Relaxed point defects in CdMg15O16 (R-3m)

Each is one defect in a periodic cell, named by the atoms that it adds and removes. Nearby atoms may have rearranged, and its site needn't be the most stable one. Unless it was free, the lattice is the bulk crystal's, which may come from another functional.

Cd in place of one O atom (Cd17Mg240O255, charge +2), loosely relaxed in r2SCAN:
512
Lattice="-11.9671 0 0 -5.9835 -10.3638 0 -5.9835 3.4546 39.3105" pbc="T T T"
Cd -8.969 -5.178 -0.003
Cd -2.998 -5.178 -0.003
O -5.982 -8.621 1.537
O -10.459 -0.87 1.538
O -1.506 -0.87 1.538
O -14.96 -8.636 1.558
O -11.966 -8.642 1.564
O -8.971 -8.637 1.556
O -13.466 -6.044 1.564
O -10.466 -6.044 1.565
O -7.469 -5.996 1.574
O -4.493 -5.996 1.576
O -11.967 -3.453 1.557
O -8.931 -3.471 1.574
Cd -5.985 -3.484 1.59
O -3.033 -3.473 1.574
O -7.443 -0.889 1.574
O -4.521 -0.892 1.572
Mg -16.457 -9.502 2.719
Mg -13.48 -9.455 2.732
Mg -10.451 -9.456 2.732
Mg -7.474 -9.502 2.719
Mg -14.927 -6.949 2.733
Mg -11.966 -6.911 2.733
Mg -9.005 -6.949 2.734
Mg -5.982 -6.905 2.708
Mg -13.412 -4.327 2.734
Mg -10.521 -4.326 2.734
Mg -11.965 -1.724 2.719
Mg -8.971 -1.728 2.708
Mg -2.993 -1.729 2.707
Mg -7.746 -4.467 2.939
Mg -4.219 -4.468 2.938
Mg -5.982 -1.431 2.924
O -16.452 -7.76 3.927
O -13.46 -7.774 3.942
O -10.471 -7.775 3.941
O -7.48 -7.76 3.927
O -11.966 -5.184 3.942
O -5.983 -5.137 3.877
O -13.471 -2.599 3.928
O -10.46 -2.599 3.927
O -7.443 -2.612 3.88
O -4.521 -2.613 3.88
O -11.966 0 3.912
O -8.963 -0.005 3.927
O -3.001 -0.005 3.927
O -14.868 -5.234 4.017
O -9.064 -5.234 4.016
O -5.981 0.095 4.011
Mg -17.95 -8.642 5.155
Mg -14.955 -8.636 5.172
Mg -11.966 -8.612 5.191
Mg -8.977 -8.637 5.172
Mg -16.433 -6.088 5.217
Mg -13.437 -6.061 5.193
Mg -10.495 -6.062 5.193
Mg -7.499 -6.088 5.217
Mg -14.911 -3.45 5.218
Mg -11.966 -3.458 5.172
Mg -9.021 -3.451 5.217
Mg -5.982 -3.455 5.165
Mg -13.457 -0.862 5.155
Mg -10.475 -0.862 5.154
Mg -7.504 -0.828 5.213
Mg -4.461 -0.828 5.214
O -16.455 -9.501 6.342
O -7.477 -9.501 6.342
O -5.983 -6.907 6.344
O -7.482 -4.321 6.331
O -4.483 -4.321 6.331
O -11.966 -1.726 6.343
O -8.972 -1.729 6.344
O -5.983 -1.725 6.331
O -2.993 -1.729 6.345
O -13.469 -9.495 6.37
O -10.463 -9.495 6.371
O -14.954 -6.92 6.371
O -11.966 -6.911 6.37
O -8.977 -6.92 6.371
O -13.451 -4.317 6.371
O -10.481 -4.317 6.371
Mg -16.452 -7.781 7.598
Mg -13.465 -7.776 7.604
Mg -10.467 -7.777 7.604
Mg -7.48 -7.781 7.599
Mg -14.951 -5.187 7.601
Mg -11.966 -5.179 7.604
Mg -8.982 -5.187 7.601
Mg -5.983 -5.181 7.593
Mg -13.455 -2.589 7.599
Mg -10.478 -2.589 7.598
Mg -7.479 -2.592 7.593
Mg -4.488 -2.592 7.593
Mg -11.967 0 7.583
Mg -8.981 0.004 7.598
Mg -5.983 0.006 7.601
Mg -2.985 0.003 7.599
O -17.95 -8.637 8.767
O -14.962 -8.64 8.777
O -11.966 -8.638 8.778
O -8.97 -8.64 8.777
O -16.455 -6.045 8.766
O -13.462 -6.046 8.777
O -10.47 -6.047 8.778
O -7.477 -6.045 8.766
O -14.96 -3.454 8.767
O -11.966 -3.451 8.778
O -8.973 -3.455 8.767
O -5.983 -3.455 8.76
O -13.462 -0.864 8.767
O -10.471 -0.864 8.766
O -7.479 -0.867 8.766
O -4.488 -0.867 8.767
Mg -17.95 -6.909 10.007
Mg -14.958 -6.911 10.011
Mg -11.966 -6.91 10.013
Mg -8.974 -6.911 10.011
Mg -16.454 -4.319 10.007
Mg -13.461 -4.319 10.011
Mg -10.471 -4.319 10.012
Mg -7.479 -4.319 10.007
Mg -14.959 -1.728 10.008
Mg -11.966 -1.727 10.01
Mg -8.974 -1.728 10.008
Mg -5.983 -1.728 10.008
Mg -13.461 0.862 10.01
Mg -10.472 0.862 10.01
Mg -7.479 0.863 10.011
Mg -4.486 0.863 10.011
O -16.454 -7.773 11.187
O -13.462 -7.774 11.191
O -10.469 -7.774 11.191
O -7.477 -7.773 11.187
O -14.958 -5.182 11.187
O -11.965 -5.183 11.191
O -8.973 -5.183 11.188
O -5.982 -5.182 11.185
O -13.463 -2.592 11.188
O -10.469 -2.592 11.188
O -7.477 -2.593 11.184
O -4.487 -2.593 11.185
O -11.965 -0.001 11.187
O -8.974 -0.003 11.188
O -5.982 -0.002 11.188
O -2.99 -0.003 11.188
Mg -17.949 -8.637 12.419
Mg -14.957 -8.638 12.42
Mg -11.965 -8.638 12.421
Mg -8.973 -8.638 12.42
Mg -16.453 -6.046 12.419
Mg -13.461 -6.047 12.421
Mg -10.469 -6.047 12.421
Mg -7.477 -6.047 12.419
Mg -14.958 -3.456 12.419
Mg -11.965 -3.456 12.42
Mg -8.973 -3.456 12.419
Mg -5.982 -3.456 12.418
Mg -13.462 -0.866 12.42
Mg -10.469 -0.866 12.42
Mg -7.477 -0.866 12.419
Mg -4.486 -0.865 12.419
O -17.949 -6.91 13.604
O -14.958 -6.91 13.605
O -11.965 -6.911 13.606
O -8.973 -6.91 13.605
O -16.454 -4.319 13.604
O -13.462 -4.319 13.605
O -10.469 -4.319 13.605
O -7.477 -4.319 13.604
O -14.958 -1.729 13.604
O -11.966 -1.729 13.604
O -8.973 -1.729 13.604
O -5.982 -1.729 13.604
O -13.461 0.862 13.604
O -10.47 0.862 13.604
O -7.478 0.862 13.605
O -4.486 0.862 13.605
Mg -19.446 -7.773 14.831
Mg -16.454 -7.773 14.831
Mg -13.462 -7.774 14.832
Mg -10.47 -7.774 14.832
Mg -17.95 -5.182 14.831
Mg -14.959 -5.182 14.832
Mg -11.967 -5.182 14.832
Mg -8.975 -5.182 14.831
Mg -16.454 -2.592 14.831
Mg -13.463 -2.592 14.832
Mg -10.47 -2.592 14.831
Mg -7.479 -2.592 14.831
Mg -14.958 -0.001 14.831
Mg -11.967 -0.001 14.831
Mg -8.975 -0.001 14.831
Mg -5.983 -0.001 14.831
O -17.951 -8.637 16.024
O -14.959 -8.637 16.024
O -11.967 -8.637 16.025
O -8.975 -8.637 16.024
O -16.455 -6.045 16.025
O -13.463 -6.046 16.025
O -10.471 -6.046 16.025
O -7.479 -6.046 16.024
O -14.959 -3.455 16.025
O -11.967 -3.455 16.025
O -8.975 -3.455 16.024
O -5.983 -3.455 16.024
O -13.463 -0.864 16.024
O -10.471 -0.864 16.024
O -7.479 -0.864 16.024
O -4.488 -0.864 16.024
Mg -17.951 -6.909 17.246
Mg -14.959 -6.909 17.246
Mg -11.968 -6.909 17.246
Mg -8.976 -6.909 17.246
Mg -16.455 -4.318 17.246
Mg -13.464 -4.318 17.246
Mg -10.471 -4.318 17.246
Mg -7.48 -4.318 17.246
Mg -14.96 -1.727 17.246
Mg -11.967 -1.727 17.246
Mg -8.976 -1.727 17.246
Mg -5.984 -1.727 17.245
Mg -13.463 0.864 17.246
Mg -10.472 0.864 17.246
Mg -7.48 0.864 17.246
Mg -4.488 0.863 17.246
O -19.447 -7.773 18.445
O -16.455 -7.773 18.445
O -13.463 -7.773 18.445
O -10.471 -7.773 18.445
O -17.951 -5.182 18.445
O -14.959 -5.182 18.445
O -11.967 -5.182 18.445
O -8.975 -5.182 18.445
O -16.455 -2.591 18.445
O -13.463 -2.591 18.445
O -10.471 -2.591 18.445
O -7.479 -2.591 18.445
O -14.959 0 18.445
O -11.967 0 18.445
O -8.975 0 18.445
O -5.984 0 18.445
Mg -19.446 -6.046 19.659
Mg -16.455 -6.046 19.659
Mg -13.463 -6.046 19.659
Mg -10.471 -6.046 19.659
Mg -17.95 -3.455 19.659
Mg -14.959 -3.455 19.659
Mg -11.967 -3.455 19.659
Mg -8.975 -3.455 19.659
Mg -16.454 -0.864 19.659
Mg -13.463 -0.864 19.659
Mg -10.471 -0.864 19.659
Mg -7.479 -0.864 19.659
Mg -14.958 1.727 19.659
Mg -11.967 1.727 19.659
Mg -8.975 1.727 19.659
Mg -5.983 1.727 19.659
O -17.95 -6.91 20.865
O -14.958 -6.91 20.865
O -11.966 -6.91 20.865
O -8.974 -6.91 20.865
O -16.454 -4.319 20.865
O -13.462 -4.319 20.865
O -10.47 -4.319 20.865
O -7.479 -4.319 20.865
O -14.958 -1.728 20.865
O -11.966 -1.728 20.865
O -8.974 -1.728 20.865
O -5.983 -1.728 20.865
O -13.462 0.863 20.865
O -10.47 0.863 20.865
O -7.479 0.863 20.865
O -4.487 0.863 20.865
Mg -19.445 -7.774 22.073
Mg -16.453 -7.774 22.073
Mg -13.461 -7.774 22.073
Mg -10.47 -7.774 22.073
Mg -17.949 -5.183 22.073
Mg -14.957 -5.183 22.073
Mg -11.965 -5.183 22.073
Mg -8.974 -5.183 22.073
Mg -16.453 -2.592 22.073
Mg -13.461 -2.592 22.073
Mg -10.47 -2.592 22.073
Mg -7.478 -2.592 22.073
Mg -14.957 -0.001 22.073
Mg -11.966 -0.001 22.073
Mg -8.974 -0.001 22.073
Mg -5.982 -0.001 22.073
O -19.445 -6.046 23.285
O -16.454 -6.046 23.285
O -13.462 -6.046 23.285
O -10.47 -6.046 23.285
O -17.949 -3.455 23.285
O -14.958 -3.455 23.285
O -11.966 -3.455 23.285
O -8.974 -3.455 23.285
O -16.454 -0.865 23.285
O -13.462 -0.864 23.285
O -10.47 -0.865 23.285
O -7.478 -0.865 23.285
O -14.958 1.726 23.285
O -11.966 1.726 23.285
O -8.974 1.726 23.285
O -5.982 1.726 23.285
Mg -17.95 -6.91 24.488
Mg -14.958 -6.91 24.488
Mg -11.966 -6.91 24.488
Mg -8.975 -6.91 24.488
Mg -16.454 -4.319 24.488
Mg -13.462 -4.319 24.488
Mg -10.47 -4.319 24.488
Mg -7.479 -4.319 24.488
Mg -14.958 -1.728 24.488
Mg -11.966 -1.728 24.488
Mg -8.975 -1.728 24.488
Mg -5.983 -1.728 24.488
Mg -13.462 0.863 24.488
Mg -10.471 0.863 24.488
Mg -7.479 0.863 24.488
Mg -4.487 0.863 24.488
O -19.447 -7.773 25.706
O -16.455 -7.773 25.706
O -13.464 -7.773 25.706
O -10.472 -7.773 25.706
O -17.951 -5.182 25.706
O -14.96 -5.182 25.706
O -11.968 -5.182 25.706
O -8.976 -5.182 25.706
O -16.455 -2.591 25.706
O -13.464 -2.591 25.706
O -10.472 -2.591 25.705
O -7.48 -2.591 25.705
O -14.959 0 25.706
O -11.968 0 25.705
O -8.976 0 25.705
O -5.984 0 25.706
Mg -19.448 -6.045 26.901
Mg -16.456 -6.045 26.901
Mg -13.464 -6.045 26.902
Mg -10.472 -6.045 26.902
Mg -17.952 -3.454 26.901
Mg -14.96 -3.454 26.901
Mg -11.968 -3.454 26.901
Mg -8.977 -3.454 26.901
Mg -16.456 -0.863 26.901
Mg -13.464 -0.863 26.901
Mg -10.473 -0.863 26.901
Mg -7.481 -0.863 26.901
Mg -14.96 1.728 26.901
Mg -11.968 1.728 26.901
Mg -8.977 1.728 26.901
Mg -5.985 1.728 26.902
O -20.943 -6.909 28.124
O -17.952 -6.909 28.123
O -14.96 -6.909 28.124
O -11.968 -6.909 28.124
O -19.448 -4.318 28.123
O -16.456 -4.318 28.123
O -13.464 -4.318 28.124
O -10.472 -4.318 28.124
O -17.952 -1.727 28.123
O -14.96 -1.727 28.123
O -11.968 -1.727 28.124
O -8.976 -1.727 28.123
O -16.456 0.864 28.124
O -13.464 0.864 28.124
O -10.472 0.864 28.124
O -7.481 0.864 28.124
Mg -19.447 -7.773 29.313
Mg -16.456 -7.773 29.313
Mg -13.464 -7.773 29.313
Mg -10.472 -7.773 29.313
Mg -17.951 -5.182 29.312
Mg -14.96 -5.182 29.313
Mg -11.968 -5.182 29.313
Mg -8.976 -5.182 29.313
Mg -16.455 -2.591 29.312
Mg -13.464 -2.591 29.313
Mg -10.471 -2.591 29.313
Mg -7.48 -2.591 29.312
Mg -14.96 0 29.313
Mg -11.968 0 29.313
Mg -8.976 0 29.312
Mg -5.984 0 29.313
O -19.446 -6.045 30.541
O -16.456 -6.045 30.541
O -13.464 -6.045 30.541
O -10.471 -6.046 30.542
O -17.951 -3.455 30.54
O -14.96 -3.455 30.541
O -11.967 -3.455 30.541
O -8.975 -3.455 30.541
O -16.456 -0.864 30.541
O -13.464 -0.864 30.541
O -10.471 -0.864 30.541
O -7.479 -0.865 30.541
O -14.959 1.727 30.541
O -11.967 1.727 30.541
O -8.976 1.727 30.541
O -5.984 1.727 30.542
Mg -20.942 -6.909 31.724
Mg -17.951 -6.908 31.724
Mg -14.96 -6.909 31.724
Mg -11.967 -6.91 31.725
Mg -19.445 -4.318 31.725
Mg -16.457 -4.318 31.725
Mg -13.464 -4.319 31.724
Mg -10.47 -4.319 31.724
Mg -17.951 -1.73 31.725
Mg -14.961 -1.728 31.724
Mg -11.967 -1.729 31.723
Mg -8.974 -1.729 31.725
Mg -16.455 0.862 31.725
Mg -13.464 0.864 31.723
Mg -10.471 0.864 31.723
Mg -7.479 0.862 31.724
O -20.94 -5.181 32.958
O -17.951 -5.179 32.963
O -14.963 -5.181 32.957
O -11.967 -5.184 32.958
O -19.444 -2.593 32.963
O -16.459 -2.593 32.963
O -13.466 -2.593 32.958
O -10.469 -2.593 32.958
O -17.951 -0.004 32.958
O -14.962 -0.001 32.958
O -11.968 0 32.957
O -8.974 -0.002 32.958
O -16.457 2.591 32.959
O -13.464 2.593 32.958
O -10.472 2.593 32.958
O -7.479 2.591 32.959
Mg -19.448 -6.038 34.138
Mg -16.456 -6.038 34.138
Mg -13.468 -6.044 34.136
Mg -10.469 -6.044 34.136
Mg -14.966 -3.459 34.137
Mg -11.968 -3.46 34.132
Mg -8.969 -3.459 34.138
Mg -16.462 -0.867 34.138
Mg -13.467 -0.865 34.128
Mg -10.47 -0.865 34.129
Mg -7.474 -0.868 34.138
Mg -14.964 1.73 34.133
Mg -11.968 1.73 34.129
Mg -8.973 1.729 34.133
Mg -5.984 1.723 34.137
Mg -17.951 -3.455 34.152
O -20.947 -6.901 35.371
O -17.951 -6.897 35.372
O -14.957 -6.902 35.37
O -11.968 -6.91 35.376
O -19.448 -4.318 35.394
O -16.456 -4.319 35.394
O -13.47 -4.326 35.369
O -10.466 -4.326 35.369
O -17.952 -1.727 35.394
O -14.971 -1.734 35.371
O -11.968 -1.734 35.366
O -8.966 -1.734 35.372
O -16.465 0.862 35.371
O -13.47 0.867 35.366
O -10.467 0.867 35.366
O -7.472 0.862 35.371
Mg -13.482 -2.609 36.521
Mg -10.454 -2.609 36.521
Mg -14.984 -0.007 36.524
Mg -11.968 0 36.515
Mg -8.953 -0.007 36.523
Mg -13.47 2.615 36.524
Mg -10.466 2.615 36.524
Mg -20.946 -5.183 36.571
Mg -17.952 -5.18 36.577
Mg -14.957 -5.183 36.571
Mg -11.968 -5.199 36.551
Mg -19.446 -2.592 36.577
Mg -16.458 -2.592 36.577
Mg -17.952 0.003 36.571
Mg -16.469 2.598 36.553
Mg -7.468 2.598 36.553
O -11.967 -3.511 37.689
O -13.481 -0.873 37.7
O -10.455 -0.873 37.7
O -11.968 1.747 37.699
O -15.004 1.752 37.694
O -8.932 1.752 37.695
O -19.451 -6.053 37.773
O -16.452 -6.054 37.772
O -22.439 -6.046 37.758
O -13.464 -6.046 37.758
O -20.954 -3.452 37.774
O -17.952 -3.454 37.767
O -14.949 -3.452 37.773
O -19.454 -0.856 37.773
O -16.45 -0.856 37.773
O -17.952 1.727 37.759
Cd -11.968 -1.866 39.064
Cd -13.572 0.93 39.081
Cd -10.363 0.93 39.079
Cd -20.95 -6.892 39.303
Cd -14.952 -6.893 39.302
Cd -11.967 -6.909 39.287
Cd -22.427 -4.334 39.303
Cd -19.44 -4.314 39.303
Cd -16.461 -4.315 39.302
Cd -13.474 -4.333 39.302
Cd -17.95 -1.735 39.303
Cd -19.429 0.861 39.304
Cd -16.473 0.861 39.304
Cd -11.967 3.448 39.306
